Relaxed structures: P63/mmc Ti3AlC2(0001) on F-43m InSb(111)B

9 cells of Ti3AlC2(0001) on 4 of InSb(111)B, with [2-1-10] along [10-1]; the film is strained by +0.3% and +0.3% in the plane and −0.1% along its normal. The learned potential PET-MAD placed the film on the substrate, for up to three pairs of terminations. DFT then relaxed up to 6 Å on each side of the interface, with the rest of the substrate held and the rest of the film rigid, and the same atoms of each slab alone.

The interface (18 Al, 36 C, 24 In, 24 Sb and 54 Ti atoms), relaxed in r2SCAN+rVV10:
156
Lattice="9.2313 0 0 4.6157 7.9946 0 0 0 53.76" pbc="T T F"
Sb 9.257 1.177 6.909
In 1.951 1.488 8.986
In 7.332 1.479 8.992
In 4.613 5.101 9.939
Sb 4.632 2.337 10.055
In 9.226 5.606 10.06
Sb 6.775 6.866 10.32
Sb 11.684 6.864 10.318
Sb 9.253 2.9 10.487
In 4.616 2.665 13.191
In 9.231 2.665 13.191
In 6.923 6.662 13.191
In 11.539 6.662 13.191
Sb 0 0 14.133
Sb 4.616 0 14.133
Sb 2.308 3.997 14.133
Sb 6.923 3.997 14.133
In 0 0 16.96
In 4.616 0 16.96
In 2.308 3.997 16.96
In 6.923 3.997 16.96
Sb 2.308 1.332 17.902
Sb 6.923 1.332 17.902
Sb 4.616 5.33 17.902
Sb 9.231 5.33 17.902
In 2.308 1.332 20.728
In 6.923 1.332 20.728
In 4.616 5.33 20.728
In 9.231 5.33 20.728
Sb 4.616 2.665 21.67
Sb 9.231 2.665 21.67
Sb 6.923 6.662 21.67
Sb 11.539 6.662 21.67
In 6.923 6.805 24.44
In 4.713 2.666 24.49
In 9.129 2.696 24.485
In 11.532 6.506 24.616
Sb 9.205 0.036 25.426
Sb 2.309 3.742 25.433
Sb 4.632 0.021 25.455
Sb 6.922 4.191 25.461
In 0.479 0.229 28.202
In 4.063 0.223 28.221
In 2.324 2.773 28.157
In 7.044 4.956 28.212
Sb 3.987 5.307 28.349
Sb 10.026 5.42 28.335
Sb 6.951 1.764 28.44
Ti 2.312 0.959 30.563
Ti 3.844 3.635 30.629
Ti 9.994 3.632 30.61
Ti 5.39 6.279 30.6
Ti 8.471 6.277 30.59
Ti 11.549 6.286 30.6
Ti 5.417 0.965 30.684
Ti 8.444 0.964 30.696
Ti 6.919 3.58 30.689
C 6.932 7.183 31.647
C 3.842 1.84 31.661
C 10.012 1.846 31.662
C 5.381 4.512 31.687
C 8.466 4.508 31.675
C 11.538 4.514 31.668
C 10.003 7.164 31.675
C 13.092 7.167 31.681
C 6.926 1.839 31.785
Ti 0.788 0.062 32.967
Ti 3.841 0.06 32.962
Ti 6.928 0.053 32.996
Ti 2.31 2.73 32.968
Ti 5.377 2.735 32.995
Ti 8.476 2.734 32.996
Ti 3.849 5.402 32.976
Ti 6.93 5.409 32.976
Ti 10.005 5.399 32.97
C 2.313 0.957 34.256
C 5.386 0.953 34.268
C 8.472 0.953 34.27
C 3.847 3.621 34.264
C 6.929 3.625 34.268
C 10.01 3.621 34.264
C 5.392 6.286 34.261
C 8.466 6.286 34.258
C 11.544 6.282 34.266
Ti 3.853 1.844 35.335
Ti 6.93 1.844 35.335
Ti 10.007 1.844 35.335
Ti 5.391 4.509 35.335
Ti 8.469 4.509 35.335
Ti 11.546 4.509 35.335
Ti 6.93 7.174 35.335
Ti 10.007 7.174 35.335
Ti 13.084 7.174 35.335
Al 0.776 0.068 37.616
Al 3.853 0.068 37.616
Al 6.93 0.068 37.616
Al 2.314 2.733 37.616
Al 5.391 2.733 37.616
Al 8.469 2.733 37.616
Al 3.853 5.398 37.616
Al 6.93 5.398 37.616
Al 10.007 5.398 37.616
Ti 3.853 1.844 39.896
Ti 6.93 1.844 39.896
Ti 10.007 1.844 39.896
Ti 5.391 4.509 39.896
Ti 8.469 4.509 39.896
Ti 11.546 4.509 39.896
Ti 6.93 7.174 39.896
Ti 10.007 7.174 39.896
Ti 13.084 7.174 39.896
C 2.314 0.956 40.972
C 5.391 0.956 40.972
C 8.469 0.956 40.972
C 3.853 3.621 40.972
C 6.93 3.621 40.972
C 10.007 3.621 40.972
C 5.391 6.286 40.972
C 8.469 6.286 40.972
C 11.546 6.286 40.972
Ti 0.776 0.067 42.26
Ti 3.853 0.067 42.26
Ti 6.93 0.067 42.26
Ti 2.314 2.732 42.26
Ti 5.391 2.732 42.26
Ti 8.468 2.732 42.26
Ti 3.853 5.397 42.26
Ti 6.93 5.397 42.26
Ti 10.007 5.397 42.26
C 3.853 1.845 43.539
C 6.93 1.845 43.539
C 10.007 1.845 43.539
C 5.391 4.51 43.539
C 8.468 4.51 43.539
C 11.545 4.51 43.539
C 6.93 7.175 43.539
C 10.007 7.175 43.539
C 13.084 7.175 43.539
Ti 2.314 0.956 44.623
Ti 5.391 0.956 44.623
Ti 8.468 0.956 44.623
Ti 3.852 3.62 44.623
Ti 6.929 3.62 44.623
Ti 10.006 3.62 44.623
Ti 5.391 6.285 44.623
Ti 8.468 6.285 44.623
Ti 11.545 6.285 44.623
Al 0.779 0.069 46.858
Al 3.856 0.069 46.858
Al 6.933 0.069 46.858
Al 2.318 2.734 46.858
Al 5.395 2.734 46.858
Al 8.472 2.734 46.858
Al 3.856 5.399 46.858
Al 6.933 5.399 46.858
Al 10.011 5.399 46.858

The strained slab of P63/mmc Ti3AlC2(0001) alone (18 Al, 36 C and 54 Ti atoms), relaxed in r2SCAN+rVV10:
108
Lattice="9.2313 0 0 4.6157 7.9946 0 0 0 30.24" pbc="T T F"
Ti 2.318 0.958 7.017
Ti 5.396 0.958 7.017
Ti 8.472 0.958 7.017
Ti 3.857 3.623 7.017
Ti 6.934 3.623 7.017
Ti 10.011 3.623 7.017
Ti 5.396 6.288 7.017
Ti 8.473 6.288 7.017
Ti 11.55 6.288 7.017
C 3.855 1.845 8.029
C 6.932 1.845 8.029
C 10.009 1.845 8.029
C 5.394 4.51 8.029
C 8.471 4.51 8.029
C 11.548 4.51 8.029
C 6.932 7.175 8.029
C 10.009 7.175 8.029
C 13.086 7.175 8.029
Ti 0.778 0.069 9.357
Ti 3.855 0.069 9.357
Ti 6.932 0.069 9.357
Ti 2.316 2.734 9.357
Ti 5.394 2.734 9.357
Ti 8.471 2.734 9.357
Ti 3.855 5.399 9.357
Ti 6.932 5.399 9.357
Ti 10.009 5.399 9.357
C 2.317 0.957 10.633
C 5.394 0.957 10.633
C 8.472 0.957 10.633
C 3.856 3.622 10.633
C 6.933 3.622 10.633
C 10.01 3.622 10.633
C 5.394 6.287 10.633
C 8.472 6.287 10.633
C 11.549 6.287 10.633
Ti 3.856 1.846 11.703
Ti 6.933 1.846 11.703
Ti 10.01 1.846 11.703
Ti 5.394 4.51 11.703
Ti 8.472 4.51 11.703
Ti 11.549 4.51 11.703
Ti 6.933 7.175 11.703
Ti 10.01 7.175 11.703
Ti 13.087 7.175 11.703
Al 0.779 0.069 13.984
Al 3.856 0.069 13.984
Al 6.933 0.069 13.984
Al 2.317 2.734 13.984
Al 5.394 2.734 13.984
Al 8.472 2.734 13.984
Al 3.856 5.399 13.984
Al 6.933 5.399 13.984
Al 10.01 5.399 13.984
Ti 3.856 1.846 16.265
Ti 6.933 1.846 16.265
Ti 10.01 1.846 16.265
Ti 5.394 4.51 16.265
Ti 8.472 4.51 16.265
Ti 11.549 4.51 16.265
Ti 6.933 7.175 16.265
Ti 10.01 7.175 16.265
Ti 13.087 7.175 16.265
C 2.317 0.957 17.34
C 5.394 0.957 17.34
C 8.472 0.957 17.34
C 3.856 3.622 17.34
C 6.933 3.622 17.34
C 10.01 3.622 17.34
C 5.394 6.287 17.34
C 8.471 6.287 17.34
C 11.549 6.287 17.34
Ti 0.778 0.068 18.628
Ti 3.856 0.068 18.628
Ti 6.933 0.068 18.628
Ti 2.317 2.733 18.628
Ti 5.394 2.733 18.628
Ti 8.471 2.733 18.628
Ti 3.856 5.398 18.628
Ti 6.933 5.398 18.628
Ti 10.01 5.398 18.628
C 3.856 1.846 19.907
C 6.933 1.846 19.907
C 10.01 1.846 19.907
C 5.394 4.511 19.907
C 8.471 4.511 19.907
C 11.548 4.511 19.907
C 6.933 7.176 19.907
C 10.01 7.176 19.907
C 13.087 7.176 19.907
Ti 2.317 0.957 20.991
Ti 5.394 0.957 20.991
Ti 8.471 0.957 20.991
Ti 3.855 3.622 20.991
Ti 6.932 3.622 20.991
Ti 10.009 3.622 20.991
Ti 5.394 6.287 20.991
Ti 8.471 6.287 20.991
Ti 11.548 6.287 20.991
Al 0.782 0.07 23.226
Al 3.859 0.07 23.226
Al 6.936 0.07 23.226
Al 2.321 2.735 23.226
Al 5.398 2.735 23.226
Al 8.475 2.735 23.226
Al 3.859 5.4 23.226
Al 6.936 5.4 23.226
Al 10.014 5.4 23.226

The interface (18 Al, 36 C, 24 In, 24 Sb and 54 Ti atoms), relaxed in r2SCAN+rVV10:
156
Lattice="9.2313 0 0 4.6157 7.9946 0 0 0 51.2" pbc="T T F"
In 11.543 4.199 6.548
In 9.426 7.881 6.548
In 13.656 7.874 6.544
Sb 2.312 1.319 6.622
Sb 6.93 1.707 6.583
Sb 4.948 5.13 6.58
Sb 8.914 5.137 6.578
In 6.924 1.344 9.432
In 4.626 5.324 9.429
In 9.221 5.323 9.428
In 2.308 1.333 9.485
Sb 4.616 2.665 10.415
Sb 9.231 2.665 10.415
Sb 6.923 6.662 10.415
Sb 11.539 6.662 10.415
In 4.616 2.665 13.242
In 9.231 2.665 13.242
In 6.923 6.662 13.242
In 11.539 6.662 13.242
Sb 0 0 14.184
Sb 4.616 0 14.184
Sb 2.308 3.997 14.184
Sb 6.923 3.997 14.184
In 0 0 17.01
In 4.616 0 17.01
In 2.308 3.997 17.01
In 6.923 3.997 17.01
Sb 2.308 1.332 17.952
Sb 6.923 1.332 17.952
Sb 4.616 5.33 17.952
Sb 9.231 5.33 17.952
In 2.308 1.332 20.779
In 6.923 1.332 20.779
In 4.616 5.33 20.779
In 9.231 5.33 20.779
Sb 4.594 2.652 21.604
Sb 9.26 2.644 21.738
Sb 6.919 6.699 21.733
Sb 11.535 6.661 21.84
Sb 6.05 3.505 23.869
In 8.838 2.495 24.562
In 6.558 6.427 24.556
In 11.37 6.588 24.744
Sb 13.726 7.942 26.003
Sb 11.215 3.981 26.11
Sb 9.033 7.756 26.111
In 4.859 2.826 26.238
In 7.891 4.578 26.293
Ti 11.028 6.392 28.344
Ti 1.832 1.082 28.426
Ti 4.892 1.102 28.516
Ti 7.993 1.112 28.457
Ti 3.38 3.722 28.515
Ti 6.418 3.73 28.546
Ti 9.526 3.736 28.488
Ti 4.937 6.403 28.459
Ti 7.977 6.419 28.488
C 0.291 0.193 29.501
C 3.351 0.203 29.528
C 6.458 0.178 29.456
C 1.83 2.837 29.528
C 7.981 2.851 29.539
C 3.362 5.54 29.456
C 6.438 5.522 29.538
C 9.528 5.525 29.495
C 4.902 2.855 29.615
Ti 3.358 1.963 30.831
Ti 6.444 1.956 30.831
Ti 9.521 1.962 30.815
Ti 4.895 4.639 30.831
Ti 7.987 4.636 30.827
Ti 11.057 4.645 30.807
Ti 6.438 7.301 30.815
Ti 9.53 7.29 30.807
Ti 12.588 7.293 30.789
C 1.821 1.076 32.104
C 4.902 1.073 32.107
C 7.979 1.074 32.099
C 3.359 3.746 32.107
C 6.442 3.744 32.111
C 9.52 3.743 32.097
C 4.898 6.41 32.099
C 7.98 6.41 32.097
C 11.056 6.408 32.087
Ti 0.285 0.189 33.171
Ti 3.362 0.189 33.171
Ti 6.439 0.189 33.171
Ti 1.823 2.854 33.171
Ti 4.901 2.854 33.171
Ti 7.978 2.854 33.171
Ti 3.362 5.519 33.171
Ti 6.439 5.519 33.171
Ti 9.516 5.519 33.171
Al 3.362 1.966 35.452
Al 6.439 1.966 35.452
Al 9.516 1.966 35.452
Al 4.901 4.63 35.452
Al 7.978 4.63 35.452
Al 11.055 4.63 35.452
Al 6.439 7.295 35.452
Al 9.516 7.295 35.452
Al 12.593 7.295 35.452
Ti 0.285 0.189 37.733
Ti 3.362 0.189 37.733
Ti 6.439 0.189 37.733
Ti 1.823 2.854 37.733
Ti 4.901 2.854 37.733
Ti 7.978 2.854 37.733
Ti 3.362 5.519 37.733
Ti 6.439 5.519 37.733
Ti 9.516 5.519 37.733
C 1.823 1.077 38.808
C 4.901 1.077 38.808
C 7.978 1.077 38.808
C 3.362 3.742 38.808
C 6.439 3.742 38.808
C 9.516 3.742 38.808
C 4.901 6.407 38.808
C 7.978 6.407 38.808
C 11.055 6.407 38.808
Ti 3.362 1.966 40.096
Ti 6.439 1.966 40.096
Ti 9.516 1.966 40.096
Ti 4.9 4.631 40.096
Ti 7.977 4.631 40.096
Ti 11.055 4.631 40.096
Ti 6.439 7.296 40.096
Ti 9.516 7.296 40.096
Ti 12.593 7.296 40.096
C 0.285 0.189 41.376
C 3.362 0.189 41.376
C 6.439 0.189 41.376
C 1.823 2.853 41.376
C 4.9 2.853 41.376
C 7.978 2.853 41.376
C 3.362 5.518 41.376
C 6.439 5.518 41.376
C 9.516 5.518 41.376
Ti 1.823 1.078 42.459
Ti 4.9 1.078 42.459
Ti 7.977 1.078 42.459
Ti 3.361 3.743 42.459
Ti 6.439 3.743 42.459
Ti 9.516 3.743 42.459
Ti 4.9 6.407 42.459
Ti 7.977 6.407 42.459
Ti 11.054 6.407 42.459
Al 3.365 1.964 44.695
Al 6.443 1.964 44.695
Al 9.52 1.964 44.695
Al 4.904 4.629 44.695
Al 7.981 4.629 44.695
Al 11.058 4.629 44.695
Al 6.443 7.294 44.695
Al 9.52 7.294 44.695
Al 12.597 7.294 44.695
